Relaxed structures from a DFT study of the reaction O-Hf(C5H5)(NMe2)2* + NH3 → O-Hf(NH2)(NMe2)2* + CpH (co-reactant's ligand exchange; following O-H* + HfCp(NMe2)3 → O-Hf(C5H5)(NMe2)2* + HNMe2; the grafted Hf is bonded to one O of the surface) on α-cristobalite SiO2(101) with 4.9 single silanols per nm²

They can include metastable forms and reference structures, such as a clean host or a free molecule. Learned potentials proposed many of the starting structures, and made any amorphous part.

A slab (C4H29HfN3O64Si32), relaxed in r2SCAN+rVV10 with the first 40 atoms held:
133
Lattice="12.8567 0 0 -2.0524 12.6918 0 0 0 25" pbc="T T F"
H 7.08 2.814 6
H 3.353 5.987 6
H -0.375 9.16 6
H 8.755 12.333 6
H 1.73 0.184 6.474
H 10.859 3.357 6.474
H 7.132 6.53 6.474
H 3.405 9.703 6.474
O 5.86 1.102 7.332
O 2.133 4.275 7.332
O 11.262 7.448 7.332
O 7.535 10.621 7.332
Si 6.589 2.542 7.355
Si 2.862 5.715 7.355
Si -0.866 8.888 7.355
Si 8.264 12.061 7.355
Si 2.254 0.294 7.843
O 9.266 0.518 7.774
Si 11.383 3.467 7.843
O 5.539 3.691 7.774
Si 7.656 6.64 7.843
O 1.812 6.864 7.774
Si 3.929 9.813 7.843
O 10.942 10.037 7.774
O 0 2.816 7.898
O 9.129 5.989 7.898
O 5.402 9.162 7.898
O 1.675 12.335 7.898
Si 5.232 0.017 8.345
O 2.383 1.84 8.29
Si 1.505 3.19 8.345
O 11.512 5.013 8.29
Si 10.634 6.363 8.345
O 7.785 8.186 8.29
Si 6.907 9.536 8.345
O 4.058 11.358 8.29
O 7.806 2.577 8.414
O 4.078 5.75 8.414
O 0.351 8.923 8.414
O 9.48 12.096 8.414
Si 1.644 8.062 8.845
Si 9.107 1.719 8.856
O 10.408 2.675 8.865
Si 5.378 4.895 8.855
O 6.681 5.848 8.863
O 2.952 9.013 8.867
Si 10.781 11.238 8.851
O -0.774 12.194 8.863
O 5.242 0.659 9.826
O 1.539 3.829 9.823
O 10.656 7.006 9.823
O 6.941 10.162 9.834
O 1.399 7.443 10.314
O 10.587 10.664 10.346
O 8.935 1.151 10.364
O 5.191 4.355 10.367
O 0.096 2.146 11.229
O 9.23 5.328 11.243
Si 4.583 0.414 11.277
Si 0.875 3.566 11.264
Si 10.006 6.752 11.272
O 5.505 8.494 11.258
Si 6.311 9.899 11.292
O 1.775 11.677 11.257
O 3.582 1.621 11.643
O -0.157 4.762 11.599
O 8.984 7.948 11.629
O 5.284 11.102 11.642
Si 1.921 7.642 11.828
Si 9.423 1.358 11.897
Si 5.665 4.545 11.905
Si -1.753 10.859 11.87
O 3.392 6.991 11.985
O 7.141 3.936 12.129
O -0.288 10.22 12.066
O 10.894 0.753 12.154
O 2.08 9.203 12.181
O 9.51 2.919 12.293
O 5.767 6.102 12.347
Si 4.894 7.461 12.339
O -1.628 12.424 12.254
O 5.784 0.44 12.373
Si 12.452 1.11 12.377
O 2.023 3.587 12.399
Si 8.687 4.305 12.382
O 11.176 6.762 12.388
O 7.461 9.906 12.423
Si 1.26 10.59 12.358
Si -0.374 5.884 12.746
Si 5.043 12.271 12.723
O 8.371 0.557 12.846
Si 3.351 2.747 12.799
O 4.628 3.746 12.848
O 0.908 6.872 12.83
Si 8.809 9.072 12.79
O 10.051 10.104 12.831
O -0.162 1.793 13.839
O 8.872 5 13.845
O 4.985 8.274 13.754
O 1.546 11.167 13.817
H 0.748 1.762 14.171
O 3.038 2.093 14.234
H 9.779 5.049 14.177
O -0.712 5.165 14.168
O 8.684 8.386 14.248
O 4.675 11.57 14.179
H -0.377 4.27 14.296
H 8.455 7.451 14.277
H 4.997 10.664 14.302
H 4.526 7.922 14.522
H 3.795 1.648 14.735
H 5.917 1.305 15.241
H -0.237 12.459 15.253
Hf 2.54 11.56 15.475
N 5.073 0.9 15.632
H 1.964 8.753 16.074
H 3.53 7.93 16.182
C -0.294 12.154 16.301
N 3.599 10.051 16.364
H -1.103 11.415 16.388
H 4.873 1.397 16.493
H 5.592 9.333 16.512
C 2.94 8.78 16.57
N 0.976 11.601 16.747
H 5.381 11.062 16.828
H 1.471 0.343 16.893
C 4.918 10.081 16.96
H 2.776 8.564 17.637
H 4.881 9.872 18.039
C 0.903 11.154 18.121
H 0.135 10.378 18.251
H 1.862 10.744 18.442
H 0.644 11.981 18.799

A slab (C4H29HfN3O64Si32), relaxed in r2SCAN+rVV10 with the first 40 atoms held:
133
Lattice="12.8567 0 0 -2.0524 12.6918 0 0 0 25" pbc="T T F"
H 7.08 2.814 6
H 3.353 5.987 6
H -0.375 9.16 6
H 8.755 12.333 6
H 1.73 0.184 6.474
H 10.859 3.357 6.474
H 7.132 6.53 6.474
H 3.405 9.703 6.474
O 5.86 1.102 7.332
O 2.133 4.275 7.332
O 11.262 7.448 7.332
O 7.535 10.621 7.332
Si 6.589 2.542 7.355
Si 2.862 5.715 7.355
Si -0.866 8.888 7.355
Si 8.264 12.061 7.355
Si 2.254 0.294 7.843
O 9.266 0.518 7.774
Si 11.383 3.467 7.843
O 5.539 3.691 7.774
Si 7.656 6.64 7.843
O 1.812 6.864 7.774
Si 3.929 9.813 7.843
O 10.942 10.037 7.774
O 0 2.816 7.898
O 9.129 5.989 7.898
O 5.402 9.162 7.898
O 1.675 12.335 7.898
Si 5.232 0.017 8.345
O 2.383 1.84 8.29
Si 1.505 3.19 8.345
O 11.512 5.013 8.29
Si 10.634 6.363 8.345
O 7.785 8.186 8.29
Si 6.907 9.536 8.345
O 4.058 11.358 8.29
O 7.806 2.577 8.414
O 4.078 5.75 8.414
O 0.351 8.923 8.414
O 9.48 12.096 8.414
Si 5.379 4.895 8.847
Si 10.773 11.239 8.845
Si 9.105 1.716 8.854
O 10.407 2.674 8.864
O 6.682 5.847 8.866
Si 1.648 8.066 8.856
O 2.955 9.015 8.864
O -0.772 12.186 8.867
O 5.279 0.665 9.823
O 1.564 3.797 9.839
O 10.661 6.987 9.835
O 6.928 10.165 9.831
O 8.92 1.126 10.345
O 5.185 4.33 10.35
O 10.506 10.667 10.327
O 1.437 7.513 10.36
O 0.136 2.071 11.218
O 1.913 11.547 11.164
Si 4.671 0.306 11.268
Si 0.916 3.484 11.28
O 9.299 5.271 11.271
Si 10.055 6.703 11.303
O 5.568 8.456 11.281
Si 6.346 9.878 11.305
O 3.579 1.442 11.668
O -0.095 4.679 11.65
O 9.027 7.879 11.698
O 5.311 11.043 11.722
O -0.268 10.153 11.822
Si -1.743 10.803 11.816
Si 9.453 1.293 11.867
Si 5.723 4.495 11.865
Si 1.962 7.651 11.887
O 10.925 0.656 12.046
O 7.19 3.861 12.041
O 3.448 7.038 12.012
O 9.575 2.852 12.268
O 5.8 6.033 12.341
Si 1.223 10.578 12.274
O -1.595 12.348 12.276
O 5.829 0.374 12.389
Si 12.465 1.034 12.359
O 2.091 3.459 12.406
Si 8.729 4.223 12.372
O 11.246 6.697 12.397
Si 4.974 7.421 12.379
O 2.06 9.194 12.373
O 7.541 9.892 12.388
Si 3.442 2.648 12.719
O 8.42 0.519 12.841
O 4.697 3.651 12.803
Si -0.31 5.82 12.78
O 0.97 6.808 12.848
Si 8.855 9.046 12.814
O 10.154 10.008 12.839
Si 5.093 12.214 12.819
O 1.213 11.383 13.659
O -0.161 1.734 13.799
O 8.811 4.853 13.863
O 5.169 8.028 13.875
H 4.916 8.943 14.047
O 3.357 1.944 14.226
O -0.608 5.101 14.209
H 9.681 5.077 14.21
H -0.395 4.161 14.262
O 8.7 8.456 14.311
O 4.828 11.528 14.261
H 0.465 1.273 14.436
H 7.89 7.975 14.503
H 3.781 2.476 14.909
H 4.204 12.003 14.853
H 1.864 9.417 15.3
Hf 1.111 12.427 15.3
H -1.676 11.353 15.446
H 5.517 1.296 15.597
N 1.287 0.536 15.815
H 10.047 12.659 15.804
N 5.012 0.48 15.923
C -1.825 12.246 16.06
H 0.133 2.201 16.448
C 1.606 9.546 16.352
H 1.88 2.454 16.466
H 0.833 8.808 16.605
N 1.14 10.898 16.605
C 1.097 1.714 16.651
H 5.445 0.178 16.788
H 2.496 9.31 16.952
H -1.857 11.93 17.111
H 1.112 1.467 17.723
C 0.806 11.094 18.001
H 0.446 12.113 18.178
H 0.018 10.401 18.328
H 1.677 10.93 18.651

A slab (C4H29HfN3O64Si32), relaxed in r2SCAN+rVV10 with the first 40 atoms held:
133
Lattice="12.8567 0 0 -2.0524 12.6918 0 0 0 25" pbc="T T F"
H 7.08 2.814 6
H 3.353 5.987 6
H -0.375 9.16 6
H 8.755 12.333 6
H 1.73 0.184 6.474
H 10.859 3.357 6.474
H 7.132 6.53 6.474
H 3.405 9.703 6.474
O 5.86 1.102 7.332
O 2.133 4.275 7.332
O 11.262 7.448 7.332
O 7.535 10.621 7.332
Si 6.589 2.542 7.355
Si 2.862 5.715 7.355
Si -0.866 8.888 7.355
Si 8.264 12.061 7.355
Si 2.254 0.294 7.843
O 9.266 0.518 7.774
Si 11.383 3.467 7.843
O 5.539 3.691 7.774
Si 7.656 6.64 7.843
O 1.812 6.864 7.774
Si 3.929 9.813 7.843
O 10.942 10.037 7.774
O 0 2.816 7.898
O 9.129 5.989 7.898
O 5.402 9.162 7.898
O 1.675 12.335 7.898
Si 5.232 0.017 8.345
O 2.383 1.84 8.29
Si 1.505 3.19 8.345
O 11.512 5.013 8.29
Si 10.634 6.363 8.345
O 7.785 8.186 8.29
Si 6.907 9.536 8.345
O 4.058 11.358 8.29
O 7.806 2.577 8.414
O 4.078 5.75 8.414
O 0.351 8.923 8.414
O 9.48 12.096 8.414
Si 9.108 1.72 8.853
O 10.407 2.678 8.864
Si 5.378 4.891 8.853
O 6.679 5.85 8.863
Si 1.651 8.063 8.851
O 2.952 9.022 8.863
Si 10.78 11.237 8.852
O -0.776 12.194 8.864
O 5.228 0.691 9.809
O 1.522 3.834 9.822
O 10.657 7.009 9.822
O 6.899 10.178 9.83
O 5.199 4.309 10.349
O 1.472 7.46 10.338
O 10.582 10.655 10.346
O 8.946 1.146 10.359
Si 4.535 0.467 11.246
O 9.171 5.374 11.238
O 1.715 11.735 11.211
O 0.064 2.194 11.263
Si 0.855 3.61 11.268
Si 9.975 6.781 11.259
O 5.454 8.55 11.297
Si 6.252 9.955 11.288
O 3.54 1.679 11.609
O -0.163 4.827 11.584
O 8.968 8.001 11.583
O 5.244 11.17 11.65
Si 9.422 1.387 11.89
Si 5.662 4.536 11.885
Si 1.936 7.709 11.871
Si 11.079 10.871 11.874
O -0.31 10.252 12.107
O 10.88 0.777 12.194
O 9.523 2.956 12.245
O 7.133 3.926 12.154
O 5.789 6.109 12.228
O 3.398 7.091 12.16
O 2.067 9.284 12.175
O -1.661 12.439 12.231
O 5.732 0.495 12.342
Si 1.24 10.663 12.342
Si 12.442 1.134 12.399
O 2.004 3.645 12.4
Si 8.676 4.324 12.375
O 11.126 6.792 12.396
Si 4.943 7.471 12.403
O 7.432 9.988 12.396
Si -0.394 5.944 12.736
Si 8.749 9.113 12.741
Si 5.001 12.355 12.714
O 8.346 0.619 12.837
Si 3.324 2.783 12.793
O 4.609 3.776 12.841
O 0.865 6.955 12.825
O 10.026 10.1 12.839
O 8.914 5 13.842
O 1.552 11.303 13.774
O -0.134 1.773 13.87
O 5.169 8.089 13.894
H 0.791 1.762 14.161
O 2.992 2.106 14.208
H 9.826 4.964 14.166
O -0.736 5.222 14.157
H 6.091 8.128 14.185
O 8.396 8.38 14.154
O 4.579 11.761 14.193
H 8.763 7.501 14.3
H -0.284 4.395 14.356
H 6.426 1.52 14.664
H 3.7 1.63 14.788
H 5.208 11.333 14.786
H -0.649 11.244 15.24
H 5.698 2.888 15.492
Hf 2.465 11.646 15.476
C 5.96 1.826 15.597
H 4.244 9.577 15.71
N 4.763 1.033 15.89
N 3.776 10.273 16.284
C -0.515 11.161 16.318
H 6.709 1.749 16.396
H -0.882 10.175 16.633
N 0.879 11.343 16.669
H -1.15 11.917 16.801
H 3.911 2.692 16.889
C 4.107 1.626 17.061
H 3.652 9.855 17.197
H 3.156 1.133 17.256
H 4.733 1.552 17.961
C 1.105 11.219 18.095
H 2.15 11.431 18.349
H 0.873 10.207 18.456
H 0.488 11.927 18.665
